Relaxed structures from a DFT study of AlH3(N(CH3)3) adsorbed on Ru(0001) precovered with 13.8 Al per nm²

They can include metastable forms and reference structures, such as a clean host or a free molecule. Learned potentials proposed many of the starting structures, and made any amorphous part.

A slab (Al15C3H12NRu64), relaxed in rev-vdW-DF2 with the first 32 atoms held:
95
Lattice="10.8425 0 0 -5.4212 9.3898 0 0 0 27.5" pbc="T T F"
Ru 0 1.565 6
Ru 2.711 1.565 6
Ru 5.421 1.565 6
Ru 8.132 1.565 6
Ru -1.355 3.912 6
Ru 1.355 3.912 6
Ru 4.066 3.912 6
Ru 6.777 3.912 6
Ru -2.711 6.26 6
Ru 0 6.26 6
Ru 2.711 6.26 6
Ru 5.421 6.26 6
Ru -4.066 8.607 6
Ru -1.355 8.607 6
Ru 1.355 8.607 6
Ru 4.066 8.607 6
Ru 1.355 0.783 8.138
Ru 4.066 0.783 8.138
Ru 6.777 0.783 8.138
Ru 9.487 0.783 8.138
Ru 0 3.13 8.138
Ru 2.711 3.13 8.138
Ru 5.421 3.13 8.138
Ru 8.132 3.13 8.138
Ru -1.355 5.477 8.138
Ru 1.355 5.477 8.138
Ru 4.066 5.477 8.138
Ru 6.777 5.477 8.138
Ru -2.711 7.825 8.138
Ru 0 7.825 8.138
Ru 2.711 7.825 8.138
Ru 5.421 7.825 8.138
Ru -0.001 1.563 10.234
Ru 8.134 1.57 10.241
Ru -1.351 3.904 10.233
Ru 1.358 3.912 10.236
Ru 4.069 3.913 10.243
Ru 6.778 3.913 10.245
Ru -2.71 6.259 10.231
Ru 2.712 6.257 10.23
Ru 5.424 6.252 10.239
Ru 1.358 8.607 10.249
Ru 4.074 8.605 10.233
Ru 2.718 1.561 10.26
Ru 5.418 1.56 10.259
Ru 0.004 6.256 10.252
Ru -4.054 8.601 10.255
Ru -1.353 8.605 10.276
Ru -1.372 5.479 12.345
Ru 1.35 0.787 12.388
Ru 4.063 0.772 12.448
Ru 6.779 0.787 12.394
Ru 9.489 0.78 12.362
Ru 0.001 3.134 12.355
Ru 2.709 3.142 12.363
Ru 5.42 3.142 12.368
Ru 8.13 3.143 12.373
Ru 1.359 5.472 12.359
Ru 4.065 5.483 12.38
Ru 6.793 5.493 12.357
Ru -2.699 7.794 12.408
Ru -0.001 7.814 12.439
Ru 2.726 7.819 12.354
Ru 5.412 7.81 12.363
Al -4.051 8.568 14.408
Al -0.009 1.585 14.476
Al 2.696 1.593 14.486
Al 5.414 1.579 14.486
Al 8.135 1.594 14.49
Al 1.318 3.925 14.484
Al 4.064 3.92 14.495
Al -1.382 3.955 14.452
Al 6.795 3.985 14.474
Al -0.145 6.234 14.477
Al 5.495 6.242 14.48
Al 2.67 6.266 14.481
Al 1.368 8.608 14.455
Al 4.081 8.609 14.489
Al -1.404 8.506 14.581
H -2.799 9.321 15.533
H 0.027 9.341 15.518
H -1.133 7.112 15.616
H -2.476 6.885 17.669
H -3.531 8.325 17.682
N -1.468 8.727 17.713
H 2.854 1.129 17.755
H 4.627 1.326 17.808
H -0.084 7.147 17.772
H 0.629 8.783 17.842
C -2.602 7.895 18.087
C 3.786 0.711 18.165
C -0.213 8.16 18.183
H -2.714 7.808 19.19
H 3.744 0.787 19.274
H -0.171 8.095 19.292

A slab (Al15C3H12NRu64), relaxed in rev-vdW-DF2 with the first 32 atoms held:
95
Lattice="10.8425 0 0 -5.4212 9.3898 0 0 0 27.5" pbc="T T F"
Ru 0 1.565 6
Ru 2.711 1.565 6
Ru 5.421 1.565 6
Ru 8.132 1.565 6
Ru -1.355 3.912 6
Ru 1.355 3.912 6
Ru 4.066 3.912 6
Ru 6.777 3.912 6
Ru -2.711 6.26 6
Ru 0 6.26 6
Ru 2.711 6.26 6
Ru 5.421 6.26 6
Ru -4.066 8.607 6
Ru -1.355 8.607 6
Ru 1.355 8.607 6
Ru 4.066 8.607 6
Ru 1.355 0.783 8.138
Ru 4.066 0.783 8.138
Ru 6.777 0.783 8.138
Ru 9.487 0.783 8.138
Ru 0 3.13 8.138
Ru 2.711 3.13 8.138
Ru 5.421 3.13 8.138
Ru 8.132 3.13 8.138
Ru -1.355 5.477 8.138
Ru 1.355 5.477 8.138
Ru 4.066 5.477 8.138
Ru 6.777 5.477 8.138
Ru -2.711 7.825 8.138
Ru 0 7.825 8.138
Ru 2.711 7.825 8.138
Ru 5.421 7.825 8.138
Ru 0 1.568 10.244
Ru 8.135 1.567 10.246
Ru -1.349 3.9 10.232
Ru 1.356 3.91 10.249
Ru 4.069 3.912 10.243
Ru -2.715 6.262 10.24
Ru 0.01 6.254 10.232
Ru 2.712 6.258 10.241
Ru 5.426 6.26 10.246
Ru -4.059 8.602 10.25
Ru -1.351 8.611 10.245
Ru 1.365 8.608 10.241
Ru 2.718 1.556 10.259
Ru 5.42 1.561 10.258
Ru 6.78 3.914 10.26
Ru 4.072 8.603 10.251
Ru -1.358 5.464 12.308
Ru 1.351 5.483 12.348
Ru 1.353 0.781 12.394
Ru 4.075 0.775 12.382
Ru 6.775 0.779 12.413
Ru 9.485 0.783 12.377
Ru -0.002 3.143 12.389
Ru 2.708 3.142 12.373
Ru 5.426 3.146 12.366
Ru 8.135 3.146 12.386
Ru 4.058 5.479 12.374
Ru 6.785 5.489 12.369
Ru -2.677 7.815 12.409
Ru 0.004 7.813 12.36
Ru 2.718 7.816 12.367
Ru 5.418 7.814 12.393
Al -1.254 6.876 14.332
Al 2.691 1.621 14.447
Al -3.965 8.528 14.411
Al 1.206 8.531 14.425
Al -0.013 1.597 14.483
Al 5.398 1.573 14.45
Al 8.113 1.596 14.487
Al 4.051 3.945 14.489
Al 1.293 4.013 14.489
Al 6.793 3.984 14.498
Al -1.375 4.103 14.466
Al 5.421 6.234 14.477
Al 2.615 6.271 14.478
Al 4.034 8.604 14.494
H 5.46 0.041 15.718
Al -1.769 9.155 15.943
H -1.308 7.472 15.964
H -3.466 8.395 16.055
H 2.226 1.617 17.819
H 4.641 1.953 17.758
N 3.675 0.079 17.981
H 5.74 0.576 18.045
H -3.861 9.381 18.124
C 4.775 1.02 18.323
C 2.374 0.682 18.376
H -2.358 7.489 18.419
H -0.589 7.741 18.393
C -1.55 8.18 18.692
H 4.759 1.234 19.405
H 2.373 0.886 19.46
H -1.556 8.347 19.783

A slab (Al15C3H12NRu64), relaxed in rev-vdW-DF2 with the first 32 atoms held:
95
Lattice="10.8425 0 0 -5.4212 9.3898 0 0 0 27.5" pbc="T T F"
Ru 0 1.565 6
Ru 2.711 1.565 6
Ru 5.421 1.565 6
Ru 8.132 1.565 6
Ru -1.355 3.912 6
Ru 1.355 3.912 6
Ru 4.066 3.912 6
Ru 6.777 3.912 6
Ru -2.711 6.26 6
Ru 0 6.26 6
Ru 2.711 6.26 6
Ru 5.421 6.26 6
Ru -4.066 8.607 6
Ru -1.355 8.607 6
Ru 1.355 8.607 6
Ru 4.066 8.607 6
Ru 1.355 0.783 8.138
Ru 4.066 0.783 8.138
Ru 6.777 0.783 8.138
Ru 9.487 0.783 8.138
Ru 0 3.13 8.138
Ru 2.711 3.13 8.138
Ru 5.421 3.13 8.138
Ru 8.132 3.13 8.138
Ru -1.355 5.477 8.138
Ru 1.355 5.477 8.138
Ru 4.066 5.477 8.138
Ru 6.777 5.477 8.138
Ru -2.711 7.825 8.138
Ru 0 7.825 8.138
Ru 2.711 7.825 8.138
Ru 5.421 7.825 8.138
Ru 0.005 1.557 10.245
Ru 8.14 1.57 10.235
Ru -1.349 3.904 10.239
Ru 1.357 3.916 10.244
Ru 4.073 3.913 10.245
Ru -2.711 6.25 10.233
Ru 0.005 6.259 10.243
Ru 2.711 6.261 10.239
Ru 5.425 6.259 10.246
Ru -4.06 8.605 10.25
Ru -1.349 8.61 10.243
Ru 1.363 8.604 10.249
Ru 4.075 8.606 10.243
Ru 2.715 1.561 10.255
Ru 5.412 1.56 10.265
Ru 6.774 3.911 10.253
Ru -1.366 5.464 12.342
Ru 1.366 0.785 12.408
Ru 4.065 0.756 12.392
Ru 6.777 0.784 12.383
Ru 9.495 0.779 12.378
Ru 0.005 3.126 12.371
Ru 2.707 3.149 12.366
Ru 5.417 3.128 12.389
Ru 8.131 3.138 12.381
Ru 1.349 5.484 12.368
Ru 4.063 5.485 12.382
Ru 6.785 5.476 12.356
Ru -2.667 7.778 12.386
Ru -0.006 7.833 12.372
Ru 2.72 7.823 12.376
Ru 5.42 7.809 12.383
H -2.559 7.347 14
Al 2.716 1.645 14.439
Al -0.257 6.36 14.444
Al -3.961 8.556 14.388
Al 5.395 1.546 14.492
Al 0.019 1.582 14.502
Al 8.137 1.591 14.488
Al -1.384 3.979 14.46
Al 1.3 3.985 14.494
Al 4.046 3.955 14.497
Al 6.786 3.984 14.488
Al 5.462 6.243 14.482
Al 2.645 6.289 14.494
Al 1.301 8.628 14.455
Al 4.087 8.613 14.503
Al -1.174 8.745 15.552
H -1.193 7.016 15.782
H -2.95 8.775 15.786
H 4.835 1.534 17.656
N -1.096 8.867 17.677
H 1.01 9.102 17.67
H 3.087 1.196 17.77
H 0.443 7.413 17.777
H -1.948 6.946 17.943
H -3.116 8.297 17.972
C 4.082 0.875 18.109
C 0.255 8.441 18.116
C -2.114 7.977 18.285
H 4.139 0.946 19.209
H 0.325 8.484 19.218
H -2.042 8.017 19.386

A slab (Al15C3H12NRu64), relaxed in rev-vdW-DF2 with the first 32 atoms held:
95
Lattice="10.8425 0 0 -5.4212 9.3898 0 0 0 27.5" pbc="T T F"
Ru 0 1.565 6
Ru 2.711 1.565 6
Ru 5.421 1.565 6
Ru 8.132 1.565 6
Ru -1.355 3.912 6
Ru 1.355 3.912 6
Ru 4.066 3.912 6
Ru 6.777 3.912 6
Ru -2.711 6.26 6
Ru 0 6.26 6
Ru 2.711 6.26 6
Ru 5.421 6.26 6
Ru -4.066 8.607 6
Ru -1.355 8.607 6
Ru 1.355 8.607 6
Ru 4.066 8.607 6
Ru 1.355 0.783 8.138
Ru 4.066 0.783 8.138
Ru 6.777 0.783 8.138
Ru 9.487 0.783 8.138
Ru 0 3.13 8.138
Ru 2.711 3.13 8.138
Ru 5.421 3.13 8.138
Ru 8.132 3.13 8.138
Ru -1.355 5.477 8.138
Ru 1.355 5.477 8.138
Ru 4.066 5.477 8.138
Ru 6.777 5.477 8.138
Ru -2.711 7.825 8.138
Ru 0 7.825 8.138
Ru 2.711 7.825 8.138
Ru 5.421 7.825 8.138
Ru -1.351 3.901 10.226
Ru 1.357 3.909 10.246
Ru 4.07 3.906 10.245
Ru -2.716 6.26 10.238
Ru 0.011 6.254 10.226
Ru 2.713 6.254 10.239
Ru 5.424 6.257 10.248
Ru -4.063 8.609 10.243
Ru -1.352 8.621 10.241
Ru 1.373 8.616 10.224
Ru 0.004 1.565 10.261
Ru 2.712 1.556 10.268
Ru 5.417 1.555 10.27
Ru 8.132 1.565 10.255
Ru 6.78 3.913 10.26
Ru 4.076 8.605 10.251
Ru -1.352 5.494 12.319
Ru 1.347 5.486 12.349
Ru -2.672 7.798 12.345
Ru 0.002 7.807 12.3
Ru 1.344 0.771 12.44
Ru 6.778 0.773 12.418
Ru 9.478 0.783 12.383
Ru 5.429 3.142 12.366
Ru -0.009 3.155 12.384
Ru 2.701 3.155 12.358
Ru 8.139 3.152 12.391
Ru 4.059 5.471 12.376
Ru 6.786 5.484 12.369
Ru 2.714 7.811 12.361
Ru 5.419 7.811 12.395
Ru 4.069 0.764 12.458
Al 2.669 1.639 14.44
Al -1.226 7.004 14.374
Al -3.922 8.444 14.38
Al 1.207 8.457 14.386
Al -0.035 1.617 14.477
Al 5.426 1.56 14.49
Al 8.116 1.594 14.494
Al 4.056 3.911 14.485
Al 1.286 4.014 14.49
Al 6.799 3.977 14.506
Al -1.38 4.169 14.466
Al 2.644 6.246 14.48
Al 5.406 6.215 14.482
Al 4.033 8.583 14.477
H 5.186 0.649 16.028
H -3.577 8.499 16.019
Al -1.651 8.959 15.996
H 2.893 1.075 16.077
H -1.871 6.463 17.658
H 0.277 7.606 17.817
H -3.38 7.359 17.985
N -1.616 8.535 18.02
H 0.336 9.338 18.245
C -2.326 7.254 18.271
C -0.193 8.393 18.425
H 2.119 0.345 18.455
H 3.69 1.183 18.581
C 3.162 0.242 18.782
H -2.252 6.989 19.339
H -0.132 8.126 19.493
H 3.193 0.024 19.864

A slab (Al15C3H12NRu64), relaxed in rev-vdW-DF2 with the first 32 atoms held:
95
Lattice="10.8425 0 0 -5.4212 9.3898 0 0 0 27.5" pbc="T T F"
Ru 0 1.565 6
Ru 2.711 1.565 6
Ru 5.421 1.565 6
Ru 8.132 1.565 6
Ru -1.355 3.912 6
Ru 1.355 3.912 6
Ru 4.066 3.912 6
Ru 6.777 3.912 6
Ru -2.711 6.26 6
Ru 0 6.26 6
Ru 2.711 6.26 6
Ru 5.421 6.26 6
Ru -4.066 8.607 6
Ru -1.355 8.607 6
Ru 1.355 8.607 6
Ru 4.066 8.607 6
Ru 1.355 0.783 8.138
Ru 4.066 0.783 8.138
Ru 6.777 0.783 8.138
Ru 9.487 0.783 8.138
Ru 0 3.13 8.138
Ru 2.711 3.13 8.138
Ru 5.421 3.13 8.138
Ru 8.132 3.13 8.138
Ru -1.355 5.477 8.138
Ru 1.355 5.477 8.138
Ru 4.066 5.477 8.138
Ru 6.777 5.477 8.138
Ru -2.711 7.825 8.138
Ru 0 7.825 8.138
Ru 2.711 7.825 8.138
Ru 5.421 7.825 8.138
Ru 0.005 1.569 10.242
Ru 8.14 1.563 10.235
Ru -1.351 3.905 10.234
Ru 1.361 3.913 10.242
Ru 4.071 3.913 10.244
Ru 6.782 3.912 10.238
Ru 0.004 6.257 10.23
Ru 2.715 6.251 10.238
Ru 5.426 6.258 10.232
Ru -4.063 8.608 10.249
Ru 4.063 8.604 10.235
Ru 2.718 1.559 10.259
Ru 5.421 1.561 10.259
Ru -2.708 6.258 10.253
Ru -1.352 8.605 10.274
Ru 1.352 8.601 10.255
Ru -1.337 5.481 12.345
Ru 1.355 0.786 12.398
Ru 4.072 0.773 12.445
Ru 6.783 0.786 12.387
Ru 9.488 0.781 12.363
Ru 0.005 3.143 12.374
Ru 2.714 3.143 12.369
Ru 5.425 3.14 12.362
Ru 8.134 3.134 12.355
Ru 1.343 5.492 12.355
Ru 4.068 5.483 12.38
Ru 6.775 5.474 12.362
Ru -2.711 7.814 12.44
Ru -0.011 7.795 12.403
Ru 2.72 7.808 12.362
Ru 5.408 7.82 12.357
Al 1.345 8.566 14.403
Al 0.006 1.594 14.491
Al 2.73 1.579 14.49
Al 5.442 1.594 14.484
Al 8.147 1.586 14.473
Al 4.076 3.917 14.495
Al 6.82 3.928 14.485
Al -1.323 3.958 14.453
Al 1.344 3.984 14.471
Al -2.557 6.237 14.482
Al 2.644 6.239 14.478
Al 5.467 6.266 14.486
Al -4.071 8.607 14.462
Al 4.056 8.609 14.489
Al -1.299 8.508 14.577
H -2.724 9.347 15.52
H 0.105 9.307 15.53
H -1.566 7.118 15.616
H -0.264 6.869 17.679
H 0.833 8.278 17.681
N -1.218 8.74 17.717
H 5.355 1.109 17.752
H 3.588 1.358 17.807
H -2.648 7.202 17.778
H -3.311 8.858 17.854
C -0.107 7.877 18.092
C 4.411 0.719 18.165
C -2.488 8.21 18.19
H 0.006 7.792 19.195
H 4.458 0.798 19.273
H -2.527 8.144 19.299
